Relaxed structures from a DFT study of N2H4 adsorbed on Ru(0001) precovered with 1.9 (EtCp) per nm²

They can include metastable forms and reference structures, such as a clean host or a free molecule. Learned potentials proposed many of the starting structures, and made any amorphous part.

A slab (C21H31N2Ru100), relaxed in rev-vdW-DF2 with the first 50 atoms held:
154
Lattice="13.5531 0 0 -6.7765 11.7373 0 0 0 25" pbc="T T F"
Ru 0 1.565 6
Ru 2.711 1.565 6
Ru 5.421 1.565 6
Ru 8.132 1.565 6
Ru 10.842 1.565 6
Ru -1.355 3.912 6
Ru 1.355 3.912 6
Ru 4.066 3.912 6
Ru 6.777 3.912 6
Ru 9.487 3.912 6
Ru -2.711 6.26 6
Ru 0 6.26 6
Ru 2.711 6.26 6
Ru 5.421 6.26 6
Ru 8.132 6.26 6
Ru -4.066 8.607 6
Ru -1.355 8.607 6
Ru 1.355 8.607 6
Ru 4.066 8.607 6
Ru 6.776 8.607 6
Ru -5.421 10.955 6
Ru -2.711 10.955 6
Ru 0 10.955 6
Ru 2.711 10.955 6
Ru 5.421 10.955 6
Ru 1.355 0.782 8.138
Ru 4.066 0.782 8.138
Ru 6.777 0.782 8.138
Ru 9.487 0.782 8.138
Ru 12.198 0.782 8.138
Ru 0 3.13 8.138
Ru 2.711 3.13 8.138
Ru 5.421 3.13 8.138
Ru 8.132 3.13 8.138
Ru 10.843 3.13 8.138
Ru -1.355 5.477 8.138
Ru 1.355 5.477 8.138
Ru 4.066 5.477 8.138
Ru 6.777 5.477 8.138
Ru 9.487 5.477 8.138
Ru -2.711 7.825 8.138
Ru 0 7.825 8.138
Ru 2.711 7.825 8.138
Ru 5.421 7.825 8.138
Ru 8.132 7.825 8.138
Ru -4.066 10.172 8.138
Ru -1.355 10.172 8.138
Ru 1.355 10.172 8.138
Ru 4.066 10.172 8.138
Ru 6.777 10.172 8.138
Ru 2.711 1.568 10.249
Ru -2.707 6.263 10.238
Ru -0.001 1.572 10.276
Ru 5.414 1.568 10.264
Ru 8.128 1.569 10.282
Ru 10.845 1.561 10.273
Ru -1.353 3.913 10.277
Ru 1.357 3.917 10.292
Ru 4.061 3.912 10.268
Ru 6.774 3.92 10.289
Ru 9.489 3.912 10.27
Ru -0.003 6.266 10.267
Ru 2.71 6.26 10.271
Ru 5.422 6.258 10.282
Ru 8.129 6.267 10.26
Ru -4.067 8.605 10.273
Ru -1.356 8.612 10.292
Ru 1.358 8.616 10.273
Ru 4.063 8.616 10.265
Ru 6.783 8.617 10.276
Ru -5.421 10.961 10.278
Ru -2.711 10.955 10.274
Ru -0.001 10.962 10.275
Ru 2.709 10.955 10.251
Ru 5.419 10.959 10.26
Ru 1.364 0.777 12.329
Ru 6.781 0.788 12.323
Ru 8.137 3.142 12.312
Ru 10.855 3.147 12.323
Ru -0.022 3.158 12.322
Ru -1.373 5.438 12.31
Ru 4.078 5.515 12.325
Ru 6.756 5.504 12.324
Ru 2.755 7.844 12.306
Ru 5.406 7.822 12.317
Ru -4.089 10.193 12.322
Ru -1.317 10.191 12.322
Ru 1.344 10.18 12.327
Ru 6.798 10.198 12.316
Ru 4.076 0.764 12.376
Ru 9.473 0.805 12.416
Ru 12.231 0.806 12.431
Ru 2.7 3.149 12.398
Ru 5.444 3.148 12.443
Ru 1.339 5.519 12.37
Ru 9.484 5.472 12.365
Ru 0.027 7.842 12.367
Ru -2.707 7.852 12.385
Ru 8.112 7.85 12.447
Ru 4.065 10.165 12.372
C 2.964 1.934 14.386
C -2.921 6.74 14.381
C 2.921 11.489 14.434
C 10.106 1.135 14.502
C 4.22 1.161 14.491
C 11.584 1.157 14.527
C 5.295 2.187 14.501
C 3.245 3.355 14.479
C 4.715 3.503 14.525
C 9.398 5.93 14.48
N 0.949 6.017 14.503
C 8.298 6.928 14.502
N 0.424 7.387 14.493
C -3.234 8.152 14.474
C -4.709 8.26 14.521
C 4.11 10.604 14.49
C 5.267 11.532 14.491
H 2.022 1.503 14.748
H 7.853 3.559 14.694
H 0.171 5.377 14.727
H 1.217 8.021 14.675
H 5.493 8.083 14.679
H -0.927 10.537 14.735
H -1.989 6.304 14.757
H 1.957 11.142 14.819
H 6.282 1.97 14.914
H 7.319 6.689 14.923
H 6.247 11.231 14.869
H 9.504 1.909 14.975
H 12.153 1.974 14.972
H 2.583 4.034 15.019
H 5.2 4.372 14.973
H -2.585 8.88 14.962
H -5.216 9.114 14.971
H 1.697 5.923 15.206
H -0.292 7.517 15.224
H 10.265 4.136 15.267
H 3.176 8.84 15.259
H -3.36 11.075 15.279
C 4.231 0.043 15.523
C 9.427 4.815 15.515
C 4.046 9.477 15.513
C 5.282 8.601 15.639
C 8.138 4.024 15.663
C -1.23 11.03 15.683
H 6.176 9.184 15.904
H 7.297 4.667 15.967
H -0.404 11.704 15.963
H 8.237 3.227 16.416
H 5.141 7.827 16.409
H 3.966 0.493 16.504
H 9.675 5.271 16.497
H 3.827 9.93 16.503
H -1.31 10.26 16.468

A slab (C21H31N2Ru100), relaxed in rev-vdW-DF2 with the first 50 atoms held:
154
Lattice="13.5531 0 0 -6.7765 11.7373 0 0 0 25" pbc="T T F"
Ru 0 1.565 6
Ru 2.711 1.565 6
Ru 5.421 1.565 6
Ru 8.132 1.565 6
Ru 10.842 1.565 6
Ru -1.355 3.912 6
Ru 1.355 3.912 6
Ru 4.066 3.912 6
Ru 6.777 3.912 6
Ru 9.487 3.912 6
Ru -2.711 6.26 6
Ru 0 6.26 6
Ru 2.711 6.26 6
Ru 5.421 6.26 6
Ru 8.132 6.26 6
Ru -4.066 8.607 6
Ru -1.355 8.607 6
Ru 1.355 8.607 6
Ru 4.066 8.607 6
Ru 6.776 8.607 6
Ru -5.421 10.955 6
Ru -2.711 10.955 6
Ru 0 10.955 6
Ru 2.711 10.955 6
Ru 5.421 10.955 6
Ru 1.355 0.782 8.138
Ru 4.066 0.782 8.138
Ru 6.777 0.782 8.138
Ru 9.487 0.782 8.138
Ru 12.198 0.782 8.138
Ru 0 3.13 8.138
Ru 2.711 3.13 8.138
Ru 5.421 3.13 8.138
Ru 8.132 3.13 8.138
Ru 10.843 3.13 8.138
Ru -1.355 5.477 8.138
Ru 1.355 5.477 8.138
Ru 4.066 5.477 8.138
Ru 6.777 5.477 8.138
Ru 9.487 5.477 8.138
Ru -2.711 7.825 8.138
Ru 0 7.825 8.138
Ru 2.711 7.825 8.138
Ru 5.421 7.825 8.138
Ru 8.132 7.825 8.138
Ru -4.066 10.172 8.138
Ru -1.355 10.172 8.138
Ru 1.355 10.172 8.138
Ru 4.066 10.172 8.138
Ru 6.777 10.172 8.138
Ru 6.782 3.91 10.24
Ru -0.002 1.564 10.264
Ru 2.7 1.567 10.285
Ru 5.417 1.565 10.284
Ru 8.131 1.559 10.278
Ru 10.847 1.569 10.287
Ru -1.354 3.915 10.277
Ru 1.348 3.914 10.261
Ru 4.064 3.92 10.274
Ru 9.496 3.92 10.262
Ru -2.71 6.257 10.283
Ru -0.001 6.264 10.291
Ru 2.712 6.26 10.281
Ru 5.418 6.256 10.269
Ru 8.133 6.258 10.284
Ru -4.069 8.608 10.269
Ru -1.352 8.61 10.256
Ru 1.357 8.611 10.272
Ru 4.064 8.606 10.26
Ru 6.771 8.598 10.265
Ru 2.713 10.949 10.265
Ru -5.43 10.959 10.266
Ru -2.724 10.957 10.273
Ru 0.007 10.951 10.264
Ru 5.428 10.957 10.274
Ru 4.041 0.802 12.312
Ru 6.805 0.775 12.349
Ru 9.523 0.799 12.318
Ru 12.172 0.807 12.319
Ru 0.012 3.131 12.323
Ru 2.669 3.138 12.324
Ru 8.181 3.137 12.326
Ru 10.826 3.127 12.33
Ru 1.354 5.489 12.324
Ru 9.493 5.486 12.329
Ru -2.715 7.821 12.317
Ru 0.018 7.811 12.319
Ru 2.715 7.831 12.327
Ru 5.377 7.838 12.323
Ru 8.15 7.8 12.329
Ru 4.069 10.144 12.321
Ru 5.412 3.135 12.358
Ru -1.357 5.479 12.4
Ru 6.787 5.481 12.367
Ru -4.068 10.171 12.353
Ru -1.348 10.162 12.377
Ru 1.375 10.167 12.448
Ru 6.746 10.166 12.383
Ru 1.345 0.786 12.473
Ru 4.036 5.478 12.466
C 6.483 4.15 14.408
C 7.939 9.709 14.441
C -1.099 11.35 14.438
C 6.948 0.337 14.464
C 5.173 3.515 14.472
C 6.327 5.593 14.48
C -0.846 9.929 14.507
C -4.367 10.468 14.466
C 6.82 10.617 14.517
C 2.018 0.156 14.552
C 0.584 0.257 14.598
C 4.169 4.603 14.578
N -1.335 5.445 14.608
C 4.875 5.854 14.554
C 0.619 9.762 14.561
C 1.242 11.054 14.569
H 7.409 3.643 14.705
H -3.041 6.465 14.725
H 7.883 8.657 14.739
H 4.739 0.073 14.752
H 9.786 0.529 14.835
H -1.562 4.466 14.834
H 2.332 3.517 14.885
H -0.361 5.628 14.876
H 2.663 0.917 14.999
H 7.039 1.282 15.009
H 12.348 1.383 15.015
H 5.03 2.569 15.002
H 7.059 6.227 14.984
H 4.467 6.774 14.977
H 1.09 8.867 14.974
H -1.52 9.196 14.953
H -3.502 10.081 15.011
H 5.865 10.346 14.973
H 0.289 2.312 15.148
H 3.256 10.534 15.095
H 2.216 5.253 15.169
C 2.875 4.38 15.323
N -2.184 6.394 15.301
C 2.542 11.358 15.273
C -0.157 1.326 15.368
H -2.449 6.003 16.214
C 3.101 4.137 16.822
C 2.344 11.572 16.781
C -0.13 1.056 16.88
H 8.443 0.679 16.978
H 3.73 3.25 16.993
H 12.97 0.081 17.117
H 1.911 10.676 17.25
H 10.082 0.05 17.273
H 0.903 1.047 17.26
H 2.143 3.975 17.34
H 3.603 4.999 17.288
H -0.69 1.831 17.427

A slab (C21H31N2Ru100), relaxed in rev-vdW-DF2 with the first 50 atoms held:
154
Lattice="13.5531 0 0 -6.7765 11.7373 0 0 0 25" pbc="T T F"
Ru 0 1.565 6
Ru 2.711 1.565 6
Ru 5.421 1.565 6
Ru 8.132 1.565 6
Ru 10.842 1.565 6
Ru -1.355 3.912 6
Ru 1.355 3.912 6
Ru 4.066 3.912 6
Ru 6.777 3.912 6
Ru 9.487 3.912 6
Ru -2.711 6.26 6
Ru 0 6.26 6
Ru 2.711 6.26 6
Ru 5.421 6.26 6
Ru 8.132 6.26 6
Ru -4.066 8.607 6
Ru -1.355 8.607 6
Ru 1.355 8.607 6
Ru 4.066 8.607 6
Ru 6.776 8.607 6
Ru -5.421 10.955 6
Ru -2.711 10.955 6
Ru 0 10.955 6
Ru 2.711 10.955 6
Ru 5.421 10.955 6
Ru 1.355 0.782 8.138
Ru 4.066 0.782 8.138
Ru 6.777 0.782 8.138
Ru 9.487 0.782 8.138
Ru 12.198 0.782 8.138
Ru 0 3.13 8.138
Ru 2.711 3.13 8.138
Ru 5.421 3.13 8.138
Ru 8.132 3.13 8.138
Ru 10.843 3.13 8.138
Ru -1.355 5.477 8.138
Ru 1.355 5.477 8.138
Ru 4.066 5.477 8.138
Ru 6.777 5.477 8.138
Ru 9.487 5.477 8.138
Ru -2.711 7.825 8.138
Ru 0 7.825 8.138
Ru 2.711 7.825 8.138
Ru 5.421 7.825 8.138
Ru 8.132 7.825 8.138
Ru -4.066 10.172 8.138
Ru -1.355 10.172 8.138
Ru 1.355 10.172 8.138
Ru 4.066 10.172 8.138
Ru 6.777 10.172 8.138
Ru -2.706 6.258 10.237
Ru -0.006 1.57 10.269
Ru 2.71 1.567 10.262
Ru 5.418 1.566 10.257
Ru 8.125 1.567 10.289
Ru 10.836 1.568 10.261
Ru -1.353 3.913 10.264
Ru 1.359 3.914 10.296
Ru 4.061 3.907 10.272
Ru 6.772 3.917 10.282
Ru 9.488 3.913 10.268
Ru -0.002 6.266 10.269
Ru 2.71 6.258 10.271
Ru 5.42 6.26 10.288
Ru 8.127 6.262 10.259
Ru -4.072 8.605 10.275
Ru -1.354 8.609 10.292
Ru 1.355 8.613 10.261
Ru 4.068 8.62 10.271
Ru 6.783 8.611 10.277
Ru -5.423 10.952 10.278
Ru -2.71 10.953 10.276
Ru -0.001 10.957 10.28
Ru 2.709 10.96 10.265
Ru 5.424 10.961 10.26
Ru 1.368 0.789 12.315
Ru 6.81 0.772 12.333
Ru 9.45 0.818 12.334
Ru 8.159 3.118 12.323
Ru 10.854 3.142 12.325
Ru -0.044 3.154 12.323
Ru -1.372 5.432 12.312
Ru 4.076 5.514 12.325
Ru 6.752 5.502 12.325
Ru 2.752 7.839 12.303
Ru 5.41 7.797 12.318
Ru -4.075 10.182 12.32
Ru -1.327 10.189 12.325
Ru 1.344 10.187 12.325
Ru 4.08 0.763 12.37
Ru 12.208 0.817 12.387
Ru 2.695 3.142 12.42
Ru 5.442 3.144 12.43
Ru 1.34 5.517 12.371
Ru 9.487 5.459 12.351
Ru -2.707 7.842 12.381
Ru 0.033 7.843 12.372
Ru 8.129 7.831 12.444
Ru 4.042 10.172 12.354
Ru 6.762 10.197 12.416
C 11.195 0.024 14.43
C 2.922 2.01 14.418
C -2.898 6.664 14.367
C 12.572 0.453 14.512
C 4.134 1.159 14.491
C 5.265 2.116 14.488
C 3.297 3.407 14.498
C 4.773 3.466 14.524
C 9.439 5.83 14.471
N 0.954 6.026 14.506
C 8.322 6.805 14.497
N 0.42 7.395 14.492
C -3.234 8.07 14.478
C 8.842 8.149 14.525
C 5.749 9.833 14.484
C 4.343 10.294 14.475
C 6.629 10.97 14.534
H 7.993 3.358 14.643
H 0.185 5.381 14.741
H -1.955 6.239 14.732
H 1.196 8.033 14.72
H -1.046 10.513 14.746
H 10.356 0.653 14.751
H 1.964 1.642 14.802
H 6.252 1.836 14.863
H 7.342 6.543 14.903
H 6.014 8.841 14.862
H -0.678 1.386 14.99
H 2.687 4.144 15.021
H 5.315 4.297 14.976
H -2.6 8.801 14.98
H 8.325 8.976 15.013
H -5.933 10.955 14.991
H 3.312 8.541 15.129
H 2.319 10.021 15.114
H 10.364 4.039 15.187
H 1.706 5.944 15.207
H -0.322 7.507 15.199
H -3.486 11.064 15.227
C 3.322 9.624 15.369
C 4.101 0.025 15.507
C 9.51 4.684 15.469
C 8.258 3.836 15.611
C -1.373 10.993 15.693
H 7.389 4.43 15.933
H -0.546 11.651 16.006
H 8.408 3.028 16.344
H 3.81 0.459 16.487
H 9.757 5.118 16.462
H -1.487 10.211 16.462
C 3.606 9.832 16.864
H 4.592 9.427 17.138
H 3.6 10.902 17.119
H 2.849 9.332 17.488

A slab (C21H31N2Ru100), relaxed in rev-vdW-DF2 with the first 50 atoms held:
154
Lattice="13.5531 0 0 -6.7765 11.7373 0 0 0 25" pbc="T T F"
Ru 0 1.565 6
Ru 2.711 1.565 6
Ru 5.421 1.565 6
Ru 8.132 1.565 6
Ru 10.842 1.565 6
Ru -1.355 3.912 6
Ru 1.355 3.912 6
Ru 4.066 3.912 6
Ru 6.777 3.912 6
Ru 9.487 3.912 6
Ru -2.711 6.26 6
Ru 0 6.26 6
Ru 2.711 6.26 6
Ru 5.421 6.26 6
Ru 8.132 6.26 6
Ru -4.066 8.607 6
Ru -1.355 8.607 6
Ru 1.355 8.607 6
Ru 4.066 8.607 6
Ru 6.776 8.607 6
Ru -5.421 10.955 6
Ru -2.711 10.955 6
Ru 0 10.955 6
Ru 2.711 10.955 6
Ru 5.421 10.955 6
Ru 1.355 0.782 8.138
Ru 4.066 0.782 8.138
Ru 6.777 0.782 8.138
Ru 9.487 0.782 8.138
Ru 12.198 0.782 8.138
Ru 0 3.13 8.138
Ru 2.711 3.13 8.138
Ru 5.421 3.13 8.138
Ru 8.132 3.13 8.138
Ru 10.843 3.13 8.138
Ru -1.355 5.477 8.138
Ru 1.355 5.477 8.138
Ru 4.066 5.477 8.138
Ru 6.777 5.477 8.138
Ru 9.487 5.477 8.138
Ru -2.711 7.825 8.138
Ru 0 7.825 8.138
Ru 2.711 7.825 8.138
Ru 5.421 7.825 8.138
Ru 8.132 7.825 8.138
Ru -4.066 10.172 8.138
Ru -1.355 10.172 8.138
Ru 1.355 10.172 8.138
Ru 4.066 10.172 8.138
Ru 6.777 10.172 8.138
Ru 0.002 1.572 10.277
Ru 2.722 1.563 10.288
Ru 5.417 1.572 10.281
Ru 8.133 1.573 10.277
Ru 10.845 1.558 10.258
Ru -1.348 3.912 10.262
Ru 1.364 3.912 10.289
Ru 4.065 3.919 10.267
Ru 6.777 3.921 10.283
Ru 9.482 3.908 10.263
Ru -2.706 6.265 10.268
Ru -0.002 6.254 10.272
Ru 2.704 6.261 10.265
Ru 5.418 6.256 10.259
Ru 8.13 6.266 10.268
Ru -4.064 8.609 10.278
Ru -1.36 8.617 10.282
Ru 1.35 8.617 10.282
Ru 4.067 8.605 10.277
Ru 6.782 8.608 10.264
Ru -5.424 10.957 10.26
Ru -2.714 10.957 10.271
Ru 0.002 10.958 10.261
Ru 2.708 10.962 10.28
Ru 5.424 10.966 10.269
Ru 1.346 0.789 12.318
Ru 6.795 0.796 12.326
Ru 0.047 3.131 12.339
Ru 2.697 3.13 12.336
Ru 5.421 3.126 12.317
Ru 8.104 3.134 12.322
Ru -1.4 5.482 12.303
Ru 9.506 5.488 12.32
Ru -2.735 7.771 12.323
Ru 5.436 7.843 12.346
Ru 8.158 7.818 12.327
Ru 2.705 7.871 12.309
Ru 1.377 10.157 12.33
Ru 4.059 10.156 12.314
Ru 6.78 10.18 12.315
Ru 4.064 0.792 12.422
Ru 9.488 0.774 12.421
Ru 12.205 0.768 12.409
Ru 10.84 3.156 12.352
Ru 1.337 5.479 12.378
Ru 4.078 5.47 12.422
Ru 6.792 5.471 12.413
Ru 0.003 7.803 12.371
Ru -4.086 10.167 12.426
Ru -1.351 10.171 12.354
C 10.134 0.564 14.541
C 11.613 0.642 14.531
H 6.952 0.771 14.457
C 9.628 1.909 14.468
C 11.962 2.039 14.457
C 10.75 2.87 14.476
C 4.733 5.245 14.535
C 6.215 5.244 14.537
N 0.89 5.96 14.501
C 4.311 6.623 14.461
C 6.649 6.617 14.463
N 0.382 7.34 14.501
C 5.482 7.518 14.465
C -3.195 9.815 14.496
C -1.802 10.305 14.468
C -4.082 10.944 14.547
C 4.903 0.034 14.556
C 3.525 0.428 14.572
H 0.08 5.34 14.656
H 1.165 7.97 14.732
H 8.639 2.202 14.836
H -0.619 2.426 14.784
H 3.351 6.988 14.838
H 7.632 6.95 14.813
H -3.458 8.821 14.865
H 3.178 1.37 15.002
H 4.15 4.455 15.012
H 6.801 4.453 15.008
H -1.022 9.774 15.023
H -5.087 10.914 14.968
H 2.816 11.472 15
H 5.466 11.638 15.023
C 6.032 0.861 15.103
H 5.749 1.926 15.088
H 9.767 4.681 15.081
H -2.036 4.764 15.134
H 4.584 9.361 15.083
H 6.352 9.388 15.05
H -0.377 7.451 15.19
H 1.577 5.814 15.257
C 5.481 8.761 15.328
C 10.665 4.094 15.36
C 6.46 0.434 16.516
H 0.09 11.149 16.518
C 5.514 8.452 16.831
H 7.24 1.107 16.904
C 10.634 3.749 16.855
H 9.764 3.119 17.097
H 4.643 7.848 17.13
H 6.419 7.885 17.099
H 5.602 0.462 17.205
H 11.537 3.194 17.153
H 5.504 9.378 17.426
H 10.572 4.66 17.471
